Relaxed point defects in LiCuMgGeS4 (I-4)

Each is one defect in a periodic cell, named by the atoms that it adds and removes. Nearby atoms may have rearranged, and its site needn't be the most stable one. Unless it was free, the lattice is the bulk crystal's, which may come from another functional.

Cu in place of one Ge atom (Cu7Ge5Li6Mg6S24, charge -3), relaxed in r2SCAN:
48
Lattice="2.7268 -8.1802 -5.3401 2.7268 8.1802 -5.3401 8.1802 -2.7268 5.3401" pbc="T T T"
Li 5.463 -0.002 -10.659
Mg 5.564 -2.854 -8.07
Ge 8.178 -0.038 -7.998
Mg 5.433 2.734 -7.83
S 4.02 -4.246 -6.66
S 6.884 -1.274 -6.675
S 3.984 1.191 -6.585
Li 8.246 -2.743 -5.359
Cu 5.426 -5.528 -5.325
Cu 5.518 0.003 -5.329
Li 8.174 2.664 -5.347
Cu 5.35 5.481 -5.331
S 6.639 -4.02 -4.055
S 6.726 1.436 -4.1
S 4.182 4.01 -4.103
S 4.215 -1.418 -4.031
S 9.689 -1.395 -3.981
S 4.162 -6.855 -3.898
S 12.196 -4.043 -3.936
Mg 8.183 -5.47 -2.828
Mg 8.1 0.108 -2.773
Ge 5.454 -2.705 -2.676
Ge 10.917 -2.731 -2.667
Mg 2.829 0.099 -2.627
Cu 5.459 2.724 -2.646
Mg 8.083 5.353 -2.606
S 6.821 -6.946 -1.388
S 9.556 -3.995 -1.379
S 6.789 -1.469 -1.354
S 1.306 -1.437 -1.397
S 9.578 1.523 -1.362
S 9.594 -9.441 -1.346
S 4.164 -3.891 -1.277
S 4.123 1.458 -1.247
S 6.772 3.993 -1.243
Cu 8.203 -8.182 -0.001
Li 10.893 -5.463 -0.011
Cu 8.178 -2.727 -0.023
Li 5.401 0.011 -0.043
Li 10.884 0.077 0.013
Cu 8.21 2.811 0.007
S 6.942 -4.143 1.296
S 3.948 -1.323 1.331
S 9.421 -1.326 1.31
S 7.008 1.28 1.271
S 9.438 -6.781 1.373
Ge 8.164 -5.43 2.665
Ge 8.189 -0.025 2.659

Cu in place of one Ge atom (Cu7Ge5Li6Mg6S24, charge -2, atomic moments summing to 0.8 μB), relaxed in r2SCAN:
48
Lattice="2.7268 -8.1802 -5.3401 2.7268 8.1802 -5.3401 8.1802 -2.7268 5.3401" pbc="T T T"
Li 5.457 0.002 -10.659
Mg 5.559 -2.846 -8.055
Ge 8.179 -0.029 -7.994
Mg 5.434 2.735 -7.869
S 4.026 -4.244 -6.666
S 6.89 -1.275 -6.662
S 3.996 1.187 -6.61
Li 8.187 2.699 -5.359
Cu 5.418 -5.521 -5.319
Li 8.252 -2.753 -5.343
Cu 5.527 0.008 -5.335
Cu 5.357 5.46 -5.322
S 6.706 1.468 -4.112
S 4.208 3.975 -4.101
S 6.647 -4.023 -4.042
S 4.218 -1.41 -4.027
S 9.688 -1.396 -3.983
S 4.168 -6.865 -3.911
S 12.188 -4.048 -3.95
Mg 8.178 -5.472 -2.788
Mg 8.097 0.101 -2.761
Ge 5.456 -2.702 -2.682
Ge 10.91 -2.738 -2.667
Cu 5.47 2.73 -2.661
Mg 2.799 0.077 -2.625
Mg 8.121 5.381 -2.618
S 6.805 -6.952 -1.365
S 9.561 -3.989 -1.369
S 1.303 -1.46 -1.363
S 6.773 -1.464 -1.351
S 9.58 1.516 -1.356
S 9.6 -9.428 -1.34
S 4.164 -3.895 -1.296
S 4.106 1.485 -1.272
S 6.793 3.991 -1.269
Cu 8.204 -8.183 0.003
Li 10.899 -5.459 -0.01
Cu 8.174 -2.72 -0.03
Li 5.385 0.021 -0.038
Li 10.879 0.036 0.001
Cu 8.207 2.791 0.003
S 6.957 -4.141 1.304
S 3.944 -1.322 1.337
S 9.409 -1.326 1.317
S 6.99 1.281 1.281
S 9.432 -6.773 1.365
Ge 8.171 -5.436 2.667
Ge 8.184 -0.019 2.659

Mg in place of one S atom (Cu6Ge6Li6Mg7S23, charge +2), relaxed in r2SCAN:
48
Lattice="2.7268 -8.1802 -5.3401 2.7268 8.1802 -5.3401 8.1802 -2.7268 5.3401" pbc="T T T"
Mg 5.573 -2.723 -7.944
S 4.067 -4.212 -6.702
S 3.877 1.3 -6.732
S 6.919 -1.145 -6.596
Cu 5.106 -0.264 -5.74
Cu 5.462 -5.516 -5.407
Li 8.208 -2.671 -5.32
Li 8.128 2.689 -5.306
Li 2.798 3.059 -5.229
S 12.269 -4.125 -4.075
S 6.67 -4.048 -4.103
S 4.206 -6.846 -4.027
S 9.752 -1.417 -4.04
S 4.242 -1.325 -3.966
S 4.348 4.198 -4.018
Ge 10.998 -2.831 -2.862
Mg 5.852 0.261 -2.916
Ge 5.729 2.835 -2.884
Ge 5.457 -8.109 -2.681
Mg 8.144 -5.453 -2.695
Mg 2.684 -5.424 -2.733
Ge 5.445 -2.868 -2.702
Mg 2.574 0.134 -2.68
Mg 9.161 -0.853 -1.736
S 4.207 1.546 -1.479
S 9.643 -9.343 -1.374
S 9.58 -3.88 -1.429
S 1.271 -1.457 -1.4
S 6.707 -1.454 -1.4
S 9.538 1.538 -1.427
S 6.746 -6.906 -1.306
S 4.099 -3.949 -1.32
S 6.775 4.078 -1.319
Li 10.887 -5.403 -0.103
Cu 2.749 -2.586 -0.079
Cu 8.176 2.781 -0.082
Cu 8.21 -8.147 -0.038
Cu 8.199 -2.739 0.029
Li 5.366 0.101 0.088
S 9.4 -1.162 1.173
S 9.429 -6.701 1.258
S 6.905 -4.119 1.281
S 3.945 -1.242 1.335
S 6.947 1.401 1.269
Ge 8.173 -5.439 2.595
Ge 8.153 0.103 2.614
Mg 5.465 -2.645 2.676
Li 8.195 -2.688 5.288

Mg in place of one S atom (Cu6Ge6Li6Mg7S23, charge -2), loosely relaxed in r2SCAN:
48
Lattice="2.7268 -8.1802 -5.3401 2.7268 8.1802 -5.3401 8.1802 -2.7268 5.3401" pbc="T T T"
Mg 5.295 2.594 -8.144
Mg 5.402 -2.844 -8.045
S 6.925 -1.407 -6.824
S 4.048 1.094 -6.663
S 3.986 -4.182 -6.562
Li 2.807 -2.51 -5.253
Cu 5.809 -0.233 -5.304
Cu 5.276 5.241 -5.253
Li 8.083 -2.65 -5.163
Cu 5.365 -5.282 -5.11
Mg 5.721 2.179 -4.877
S 4.179 -6.961 -4.065
S 12.158 -4.056 -3.992
S 9.702 -1.343 -4.045
S 4.311 -1.215 -3.921
S 4.095 3.79 -3.88
S 6.614 -3.875 -3.844
Mg 7.811 0.289 -3.343
Ge 5.46 -8.285 -2.79
Mg 8.156 -5.408 -2.836
Ge 10.826 -2.743 -2.701
Mg 8.129 5.421 -2.672
Mg 2.852 0.084 -2.501
Ge 5.69 2.538 -2.259
Ge 5.489 -2.472 -2.208
S 9.448 1.548 -1.649
S 6.871 -7.071 -1.531
S 9.626 -9.461 -1.36
S 9.517 -3.96 -1.361
S 1.331 -1.562 -1.35
S 7.178 -0.977 -1.403
S 3.779 -4.467 -1.135
S 6.769 4.168 -1.082
S 4.099 1.551 -0.955
Li 5.722 -5.436 -0.34
Li 10.714 0.015 -0.181
Cu 8.221 -2.519 -0.064
Cu 8.267 2.745 -0.075
Li 10.899 5.355 -0.052
Cu 8.244 -8.202 -0.045
Li 5.574 -0.04 0.035
S 9.42 -6.686 1.22
S 6.935 -4.032 1.2
S 3.936 -1.442 1.192
S 7.049 1.332 1.34
S 9.49 -1.311 1.446
Ge 8.163 -5.382 2.561
Ge 8.219 0.015 2.713

Mg in place of one S atom (Cu6Ge6Li6Mg7S23, charge -4), loosely relaxed in r2SCAN:
48
Lattice="2.7268 -8.1802 -5.3401 2.7268 8.1802 -5.3401 8.1802 -2.7268 5.3401" pbc="T T T"
Ge 8.064 0.113 -7.948
Mg 5.188 -2.63 -7.825
S 6.919 -1.3 -6.686
S 3.81 -4.333 -6.63
S 4.898 1.641 -6.058
Cu 5.347 -5.559 -5.389
Li 8.304 -2.703 -5.377
Li 13.535 -2.718 -5.262
Cu 10.948 -0.033 -5.324
Li 2.908 2.718 -5.344
Cu 5.931 -0.167 -4.995
Cu 5.167 5.476 -5.025
Mg 7.129 1.965 -4.749
S 6.709 -4.068 -4.281
S 4.196 -1.386 -4.257
S 12.047 -4.052 -3.966
S 9.707 -1.452 -4.032
S 4.083 -6.692 -3.83
S 3.832 4.169 -3.766
Mg 8.119 -5.602 -3.015
Mg 7.891 -0.223 -3.016
Mg 7.908 5.233 -3
Ge 5.115 -3.044 -2.905
Mg 2.757 -0.087 -2.763
Ge 5.39 2.675 -2.823
Ge 10.962 2.567 -2.567
Ge 10.909 -2.641 -2.384
Mg 3.169 -4.937 -2.137
S 9.42 -9.532 -1.492
S 6.595 -1.749 -1.488
S 9.244 -4.24 -1.415
S 9.563 1.332 -1.372
S 4.027 1.394 -1.358
S 6.707 -6.826 -1.29
S 1.364 -1.545 -1.303
S 6.735 3.958 -1.324
Li 6.542 -4.39 -0.862
Li 5.378 -0.155 -0.199
Cu 8.213 2.711 -0.07
Li 10.668 -5.487 -0.029
S 4.357 -3.927 -0.022
Cu 8.174 -2.737 -0.022
S 6.949 1.149 1.129
S 9.415 -1.377 1.262
S 3.81 -1.112 1.35
S 9.553 -6.914 1.523
S 7.056 -4.306 1.452
Ge 8.084 -0.122 2.598

Mg in place of one S atom (Cu6Ge6Li6Mg7S23, charge -1, atomic moments summing to 0.6 μB), relaxed in r2SCAN:
48
Lattice="2.7268 -8.1802 -5.3401 2.7268 8.1802 -5.3401 8.1802 -2.7268 5.3401" pbc="T T T"
Mg 5.475 -2.892 -8.074
S 3.794 1.444 -6.962
S 6.911 -1.278 -6.859
S 3.994 -4.147 -6.582
Cu 5.007 -0.342 -6.384
S 6.703 3.369 -6.156
Li 8.074 -2.549 -5.259
Li 2.891 -2.333 -5.301
Cu 5.434 -5.279 -5.227
Cu 5.456 5.089 -5.206
Mg 5.353 1.773 -4.935
S 4.514 -0.63 -4.171
S 4.248 -6.925 -4.142
S 9.35 -0.932 -4.142
S 12.301 -4.064 -3.98
S 6.622 -3.822 -3.967
S 4.23 3.683 -3.799
Ge 10.622 -2.662 -2.962
Ge 5.507 -8.232 -2.853
Mg 8.18 -5.31 -2.856
Mg 2.802 -5.452 -2.805
Ge 5.192 -2.55 -2.593
Mg 8.185 5.417 -2.57
Mg 2.848 0.14 -2.535
Mg 8.007 0.173 -2.505
Ge 5.784 2.467 -2.326
S 6.925 -7.014 -1.63
S 9.622 -9.429 -1.25
S 9.517 -3.915 -1.346
S 1.552 -1.64 -1.309
S 9.632 1.591 -1.345
S 6.76 -1.406 -1.242
S 6.761 4.09 -1.09
S 4.185 1.537 -1.012
Li 5.946 -5.638 -0.056
Li 0.09 -0.147 -0.083
Cu 8.232 -8.066 -0.023
Cu 8.173 -2.684 0.029
Li 10.716 0.007 0.022
Cu 8.271 2.801 0.059
Li 5.475 -0.061 0.153
S 9.548 -6.629 1.228
S 3.966 -1.509 1.265
S 7.026 1.324 1.327
S 6.999 -4.136 1.417
S 9.392 -1.328 1.473
Ge 8.316 -5.442 2.673
Ge 8.165 0.037 2.756

Mg in place of one S atom (Cu6Ge6Li6Mg7S23, charge -3, atomic moments summing to 0.4 μB), loosely relaxed in r2SCAN:
48
Lattice="2.7268 -8.1802 -5.3401 2.7268 8.1802 -5.3401 8.1802 -2.7268 5.3401" pbc="T T T"
Mg 5.224 -2.682 -7.834
S 6.974 -1.314 -6.693
S 3.802 -4.326 -6.629
S 4.876 1.758 -6.103
Cu 5.392 -0.305 -5.621
Cu 5.338 -5.532 -5.381
Li 8.322 -2.75 -5.379
Li 13.522 -2.718 -5.251
Li 2.911 2.736 -5.262
Cu 5.231 5.417 -5.027
Mg 7.013 1.86 -4.84
S 6.692 -4.036 -4.285
S 4.084 -1.37 -4.238
S 9.667 -1.431 -4.063
S 12.054 -4.067 -3.941
S 4.084 -6.691 -3.835
S 3.962 4.105 -3.694
Mg 8.08 -5.602 -3.012
Mg 7.935 5.202 -3.005
Ge 5.141 -2.984 -2.916
Mg 8.146 -0.13 -2.753
Mg 2.71 -0.055 -2.7
Ge 5.451 2.58 -2.742
Ge 5.366 -8.056 -2.641
Ge 11.011 2.59 -2.567
Ge 10.865 -2.655 -2.404
Mg 3.228 -4.872 -2.195
S 9.412 -9.535 -1.477
S 6.612 -1.66 -1.518
S 9.217 -4.212 -1.442
S 6.666 -6.83 -1.251
S 4.036 1.399 -1.303
S 9.628 1.363 -1.301
S 6.754 3.906 -1.327
S 1.387 -1.57 -1.245
Li 6.573 -4.372 -0.855
Li 5.384 -0.155 -0.163
Li 10.624 -5.48 -0.051
Cu 8.235 -8.212 0.019
S 4.411 -3.981 -0.007
Cu 8.191 -2.69 -0.036
Cu 8.212 2.697 -0.031
S 6.931 1.153 1.154
S 9.415 -1.351 1.283
S 3.833 -1.135 1.356
S 9.557 -6.919 1.518
S 7.118 -4.278 1.463
Ge 8.066 -0.118 2.617

Mg in place of one Cu atom (Cu5Ge6Li6Mg7S24, charge +1), loosely relaxed in r2SCAN:
48
Lattice="2.7268 -8.1802 -5.3401 2.7268 8.1802 -5.3401 8.1802 -2.7268 5.3401" pbc="T T T"
Mg 5.432 -2.793 -8.101
S 6.907 -1.308 -6.757
S 4.035 -4.216 -6.674
S 3.986 1.299 -6.747
Cu 5.45 -5.439 -5.347
Li 8.182 -2.754 -5.332
Mg 5.448 -0.007 -5.345
S 4.227 -6.881 -4.044
S 6.673 -4.03 -4.008
S 12.13 -4.027 -4.033
S 9.661 -1.417 -4.036
S 4.26 3.989 -4.047
S 4.148 -1.469 -3.937
S 6.765 1.448 -3.943
Mg 2.742 -5.401 -2.752
Ge 5.483 -8.171 -2.728
Mg 8.18 -5.461 -2.666
Ge 10.87 -2.747 -2.719
Ge 10.901 2.733 -2.664
Ge 5.472 -2.761 -2.623
Mg 2.667 0.017 -2.592
Mg 8.239 -0.026 -2.599
Ge 5.452 2.747 -2.627
S 9.596 -9.397 -1.318
S 6.739 -6.965 -1.332
S 4.142 -3.976 -1.314
S 9.598 -3.936 -1.329
S 1.287 -1.516 -1.287
S 6.756 -1.502 -1.306
S 4.155 1.504 -1.309
S 9.611 1.512 -1.299
S 6.769 3.964 -1.312
Cu 8.17 -8.175 -0.012
Li 10.872 -5.471 -0.031
Li 5.492 -5.433 0
Cu 2.737 -2.729 -0.001
Cu 8.189 -2.714 0.01
Li 5.466 0.009 0.005
Li 10.88 0.009 0.015
Cu 8.173 2.725 0.007
S 9.381 -6.741 1.302
S 6.961 -4.134 1.333
S 3.972 -1.311 1.301
S 9.414 -1.306 1.34
S 6.952 1.309 1.331
Mg 5.464 -2.718 2.672
Ge 8.172 0 2.674
Li 8.161 -2.722 5.327

Ge in place of one S atom (Cu6Ge7Li6Mg6S23, charge -2), loosely relaxed in r2SCAN:
48
Lattice="2.7268 -8.1802 -5.3401 2.7268 8.1802 -5.3401 8.1802 -2.7268 5.3401" pbc="T T T"
Li 5.488 -0.015 -10.641
Mg 5.345 -2.687 -7.984
Ge 8.207 -0.036 -7.997
Mg 5.546 2.623 -7.651
S 6.864 -1.264 -6.703
S 3.95 -4.222 -6.64
S 3.981 1.106 -6.572
Cu 5.386 -5.445 -5.319
Li 8.115 -2.726 -5.349
Cu 5.434 -0.133 -5.318
Li 2.764 2.767 -5.327
Cu 5.469 5.39 -5.282
Ge 6.736 1.573 -4.453
S 9.62 -1.409 -4.099
S 6.63 -4 -4.029
S 12.093 -4.016 -4.032
S 4.125 -1.459 -4.036
S 4.207 -6.861 -3.912
S 4.086 4.141 -3.947
Mg 8.117 0.111 -2.854
Mg 8.172 -5.454 -2.824
Ge 5.479 2.679 -2.813
Ge 10.826 -2.689 -2.705
Mg 2.764 0.039 -2.663
Ge 5.404 -2.692 -2.633
Ge 10.97 2.702 -2.607
Mg 8.142 5.367 -2.638
S 6.895 -6.988 -1.402
S 9.515 -4.008 -1.391
S 6.806 -1.427 -1.371
S 9.612 -9.455 -1.335
S 1.386 -1.506 -1.289
S 4.089 1.539 -1.302
S 9.592 1.498 -1.333
S 6.673 3.991 -1.295
S 4.294 -4.005 -1.14
Li 5.854 -5.354 -0.075
Li 5.428 0.014 -0.074
Cu 8.155 2.769 -0.062
Cu 8.251 -8.186 0.039
Li 10.777 -5.495 0.019
Cu 8.211 -2.681 -0.048
S 3.995 -1.32 1.328
S 9.439 -1.288 1.32
S 6.976 1.278 1.262
S 7.095 -4.087 1.404
S 9.493 -6.877 1.492
Ge 8.164 -0.022 2.654

Ge in place of one S atom (Cu6Ge7Li6Mg6S23, charge -1, atomic moments summing to 0.5 μB), loosely relaxed in r2SCAN:
48
Lattice="2.7268 -8.1802 -5.3401 2.7268 8.1802 -5.3401 8.1802 -2.7268 5.3401" pbc="T T T"
Li 5.467 -0.004 -10.665
Mg 5.398 -2.742 -8.043
Ge 8.183 -0.03 -8.019
Mg 5.478 2.68 -7.851
S 3.98 -4.208 -6.66
S 6.851 -1.279 -6.735
S 3.94 1.17 -6.675
Cu 5.376 -0.076 -5.479
Cu 5.386 -5.427 -5.317
Li 8.119 -2.71 -5.345
Li 2.782 2.732 -5.286
Cu 5.462 5.433 -5.307
Ge 6.746 1.291 -4.208
S 9.649 -1.435 -4.063
S 4.204 -6.867 -3.963
S 6.642 -4.012 -4.018
S 12.118 -4.038 -4.036
S 4.21 -1.402 -4.015
S 4.179 4.086 -3.983
Mg 8.171 -5.473 -2.765
Ge 5.459 -2.684 -2.655
Ge 10.848 -2.747 -2.726
Ge 5.499 2.677 -2.737
Mg 8.308 0.034 -2.625
Mg 2.769 0.055 -2.645
Mg 8.146 5.421 -2.629
S 6.823 -6.984 -1.378
S 9.542 -3.995 -1.372
S 9.605 -9.422 -1.325
S 4.204 -3.941 -1.275
S 1.366 -1.472 -1.312
S 6.789 -1.479 -1.308
S 4.101 1.556 -1.283
S 6.702 4.009 -1.286
S 9.678 1.535 -1.237
Li 5.68 -5.381 -0.105
Li 5.426 0.024 -0.055
Cu 8.215 -8.179 0.027
Li 10.853 -5.447 0.016
Cu 8.195 -2.725 0.003
Cu 8.137 2.762 -0.044
S 3.985 -1.304 1.319
S 9.424 -1.302 1.33
S 6.963 1.284 1.277
S 9.444 -6.802 1.406
S 6.997 -4.129 1.383
Ge 8.226 -5.448 2.719
Ge 8.166 -0.007 2.661

Ge in place of one Li atom (Cu6Ge7Li5Mg6S24, charge +3), relaxed in r2SCAN:
48
Lattice="2.7268 -8.1802 -5.3401 2.7268 8.1802 -5.3401 8.1802 -2.7268 5.3401" pbc="T T T"
Mg 5.533 -2.791 -7.972
Ge 8.231 -0.112 -7.952
S 4.075 1.228 -6.68
S 4.026 -4.207 -6.642
S 6.843 -1.217 -6.641
Cu 5.433 -5.453 -5.37
Li 8.112 -2.774 -5.309
Cu 5.448 0.015 -5.295
Cu 10.885 0.014 -5.311
Li 2.753 2.701 -5.336
Cu 5.439 5.465 -5.302
Ge 2.729 8.172 -5.336
S 4.181 -6.905 -4.092
S 12.192 -4.017 -4.099
S 9.656 -1.42 -4.05
S 6.611 -4.088 -3.99
S 4.221 -1.431 -4.022
S 6.688 1.434 -4.013
S 4.233 4.006 -4.008
Mg 2.651 -5.368 -2.659
Mg 8.193 -5.447 -2.709
Ge 5.427 -2.73 -2.66
Mg 8.129 -0.019 -2.68
Mg 2.835 0.052 -2.692
Ge 5.47 2.711 -2.657
Ge 10.771 2.695 -2.724
Mg 8.104 5.373 -2.685
Ge 10.865 -2.614 -2.641
S 6.776 -6.967 -1.355
S 9.638 -3.952 -1.379
S 4.085 -3.93 -1.325
S 6.753 -1.528 -1.329
S 4.172 1.504 -1.291
S 9.597 1.463 -1.32
S 6.738 3.947 -1.28
S 9.631 -9.451 -1.238
S 1.272 -1.45 -1.249
Cu 8.201 -2.743 -0.056
Li 5.425 -5.447 -0.029
Li 10.903 -5.405 -0.008
Li 5.5 0 -0.02
Cu 8.197 2.706 -0.024
S 9.378 -6.686 1.305
S 6.944 -4.102 1.297
S 9.429 -1.364 1.32
S 3.982 -1.305 1.309
S 7.004 1.29 1.336
Ge 8.307 0.025 2.614

Ge in place of one Cu atom (Cu5Ge7Li6Mg6S24, charge +3), loosely relaxed in r2SCAN:
48
Lattice="2.7268 -8.1802 -5.3401 2.7268 8.1802 -5.3401 8.1802 -2.7268 5.3401" pbc="T T T"
Mg 5.374 -2.843 -8.061
S 4.011 -4.252 -6.651
S 6.818 -1.234 -6.611
S 4.104 1.217 -6.642
Cu 5.447 -5.452 -5.342
Li 8.27 -2.78 -5.291
Ge 5.452 -0.001 -5.336
S 4.226 -1.368 -4.059
S 6.69 1.368 -4.059
S 4.21 -6.87 -4.031
S 12.162 -4.077 -4.05
S 6.703 -4.048 -4.03
S 9.779 -1.425 -3.999
S 4.247 4.031 -4.043
Mg 2.798 -5.346 -2.754
Ge 5.501 -8.073 -2.708
Ge 10.878 -2.869 -2.729
Mg 8.189 -5.481 -2.641
Ge 5.588 -2.754 -2.63
Mg 8.296 -0.071 -2.617
Mg 2.601 0.081 -2.632
Ge 5.35 2.754 -2.609
S 4.134 -3.848 -1.362
S 6.781 3.884 -1.36
S 9.594 -9.42 -1.324
S 6.736 -6.948 -1.265
S 9.587 -3.939 -1.297
S 1.296 -1.502 -1.337
S 6.775 -1.456 -1.306
S 4.125 1.468 -1.304
S 9.605 1.51 -1.338
Li 10.856 -5.496 -0.065
Li 5.452 -5.367 -0.07
Cu 8.214 -8.163 -0.024
Cu 2.71 -2.684 -0.004
Cu 8.166 -2.707 0.016
Li 10.87 0.042 0.029
Cu 8.174 2.685 0.014
Li 5.42 -0.022 0.062
S 9.401 -6.749 1.317
S 6.941 -4.149 1.302
S 9.385 -1.269 1.3
S 6.926 1.303 1.336
S 3.891 -1.333 1.394
Ge 8.17 -5.44 2.651
Mg 5.476 -2.736 2.674
Ge 8.141 -0.007 2.671
Li 8.173 -2.731 5.307

Ge in place of one Cu atom (Cu5Ge7Li6Mg6S24, charge +2, atomic moments summing to 0.7 μB), relaxed in r2SCAN:
48
Lattice="2.7268 -8.1802 -5.3401 2.7268 8.1802 -5.3401 8.1802 -2.7268 5.3401" pbc="T T T"
Mg 5.39 -2.823 -8.106
S 3.993 1.293 -6.751
S 4.027 -4.23 -6.665
S 6.905 -1.319 -6.745
Cu 5.447 -5.445 -5.343
Li 8.215 -2.772 -5.295
Ge 5.457 -0.001 -5.343
S 4.219 -6.888 -4.051
S 6.677 -4.039 -4.01
S 12.141 -4.036 -4.049
S 9.691 -1.41 -4.031
S 4.261 4.006 -4.043
S 4.15 -1.465 -3.95
S 6.774 1.461 -3.935
Mg 2.774 -5.378 -2.777
Ge 5.5 -8.135 -2.739
Mg 8.182 -5.473 -2.657
Ge 10.855 -2.799 -2.743
Ge 5.516 -2.773 -2.608
Mg 8.267 -0.054 -2.579
Mg 2.636 0.057 -2.591
Ge 5.412 2.768 -2.6
S 9.596 -9.404 -1.32
S 6.731 -6.961 -1.313
S 4.132 -3.944 -1.326
S 9.588 -3.933 -1.322
S 1.295 -1.513 -1.307
S 6.755 -1.489 -1.296
S 4.151 1.495 -1.298
S 9.616 1.512 -1.308
S 6.777 3.95 -1.315
Li 10.854 -5.487 -0.065
Cu 8.185 -8.167 -0.023
Li 5.49 -5.402 -0.033
Cu 2.727 -2.711 -0.003
Cu 8.18 -2.711 0.017
Li 5.454 0.003 0.029
Li 10.874 0.027 0.034
Cu 8.176 2.706 0.012
S 9.387 -6.744 1.303
S 6.956 -4.14 1.325
S 3.954 -1.324 1.324
S 9.404 -1.291 1.328
S 6.945 1.308 1.333
Ge 8.177 -5.445 2.667
Mg 5.473 -2.723 2.674
Ge 8.16 -0.001 2.674
Li 8.165 -2.728 5.308

Mg in place of one Li atom (Cu16Ge16Li15Mg17S64, charge +1), relaxed in r2SCAN:
128
Lattice="0 -10.907 -10.6802 -10.907 0 -10.6802 10.907 0 -10.6802" pbc="T T T"
S -1.416 -9.68 -28.009
Li -2.734 -8.177 -26.687
Li 2.728 -8.179 -26.683
S -4.226 -9.492 -25.368
S 1.228 -9.483 -25.368
S -1.229 -6.872 -25.373
Ge -0.006 -8.181 -24.025
Mg 2.722 -5.463 -24.023
S -6.755 -9.413 -22.689
S -1.307 -9.409 -22.684
S 4.151 -9.404 -22.685
S -4.152 -6.955 -22.68
S 1.3 -6.953 -22.684
S -1.301 -3.957 -22.69
Cu -2.728 -8.183 -21.361
Cu 2.723 -8.182 -21.363
Li -5.455 -5.454 -21.356
Li -0.004 -5.465 -21.358
Li 5.448 -5.455 -21.362
Cu 8.165 -8.174 -21.337
Cu 2.73 -2.737 -21.337
S -9.407 -9.566 -20.001
S -3.957 -9.605 -20.036
S 1.497 -9.603 -20.038
S 6.948 -9.61 -20.033
S -6.956 -6.77 -20.038
S -1.507 -6.757 -20.035
S 3.95 -6.761 -20.041
S 1.491 -4.157 -20.031
S -3.952 -4.139 -20.039
S -1.503 -1.344 -19.999
Ge 2.725 -10.906 -18.695
Ge 8.162 -10.877 -18.658
Mg -5.447 -8.183 -18.693
Mg -0.005 -8.185 -18.698
Mg 5.442 -8.172 -18.685
Ge -2.735 -5.456 -18.692
Ge 2.732 -5.463 -18.687
Ge 8.169 -5.448 -18.689
Mg 5.458 -2.74 -18.686
Ge 2.742 -0.03 -18.656
Mg 10.88 -8.125 -18.635
Mg 0.022 -2.786 -18.634
S -1.43 -9.678 -17.352
S -4.04 -6.68 -17.351
S 1.418 -6.686 -17.352
S -6.871 -4.227 -17.351
S -6.884 -9.679 -17.343
S 4.034 -9.683 -17.348
S -9.47 -6.675 -17.33
S 6.875 -6.685 -17.346
S -1.44 -4.235 -17.327
S 4.027 -4.226 -17.345
S -4.025 -1.229 -17.345
S 1.411 -1.229 -17.33
Li -2.732 -8.177 -16.035
Li 2.729 -8.181 -16.031
Cu -5.456 -5.453 -16.021
Cu 0.001 -5.459 -16.021
Cu 5.45 -5.456 -16.023
Li -2.734 -2.731 -16.003
Li 2.728 -2.734 -16.006
Li 8.169 -2.733 -16.033
Cu -0.002 0 -15.997
Cu 5.448 -0.004 -16.022
S -4.237 -9.471 -14.712
S 1.224 -9.498 -14.71
S -6.682 -6.869 -14.69
S -1.231 -6.884 -14.696
S 4.222 -6.879 -14.696
S -9.681 -4.027 -14.697
S -4.23 -4.04 -14.688
S 1.225 -4.039 -14.691
S 6.678 -4.034 -14.696
S -6.675 -1.44 -14.712
S -1.234 -1.427 -14.689
S 4.222 -1.42 -14.688
Mg 2.782 -10.885 -13.401
Ge 0.027 -8.165 -13.382
Ge 5.459 -8.174 -13.352
Mg 8.166 -5.465 -13.353
Mg 2.735 -5.449 -13.35
Ge 5.444 -2.736 -13.352
Ge 10.874 -2.744 -13.384
Mg 8.121 -0.026 -13.401
Ge -5.458 -8.175 -13.348
Mg -2.728 -5.449 -13.341
Ge -5.454 -2.734 -13.346
Ge 0.002 -2.728 -13.346
Mg -2.727 -0.005 -13.336
Mg 2.722 0 -13.338
S -1.346 -9.405 -12.041
S -4.143 -6.956 -12.001
S 1.296 -6.955 -12.006
S -6.771 -3.954 -12.003
S -1.305 -3.957 -12.006
S 4.148 -3.956 -12.001
S -9.566 -1.503 -12.04
S -4.156 -1.506 -12.002
S 1.302 -1.501 -12.003
S 6.75 -1.497 -12.009
Cu 2.735 -8.168 -10.705
Li -0.004 -5.447 -10.677
Cu -2.727 -2.729 -10.683
Cu 2.725 -2.727 -10.682
Cu 8.176 -2.735 -10.705
Li -5.449 -0.001 -10.679
Li -0.003 -0.002 -10.679
Li 5.441 -0.003 -10.682
Mg 10.903 -0.001 -10.681
S -1.498 -6.756 -9.352
S -3.957 -4.151 -9.361
S 1.502 -4.154 -9.357
S -6.958 -1.301 -9.353
S -1.503 -1.308 -9.358
S 3.953 -1.307 -9.356
Ge 2.731 -5.452 -8.013
Mg -0.001 -2.727 -8.019
Mg 5.446 -2.727 -8.014
Ge -2.729 -0.004 -8.015
S -1.423 -4.226 -6.673
S -4.039 -1.229 -6.671
S 1.425 -1.234 -6.674
Li 2.726 -2.733 -5.355
Cu -0.002 -0.002 -5.367
Cu -0.005 -5.451 -5.342
Cu 5.456 0 -5.342
S -1.232 -1.415 -4.032
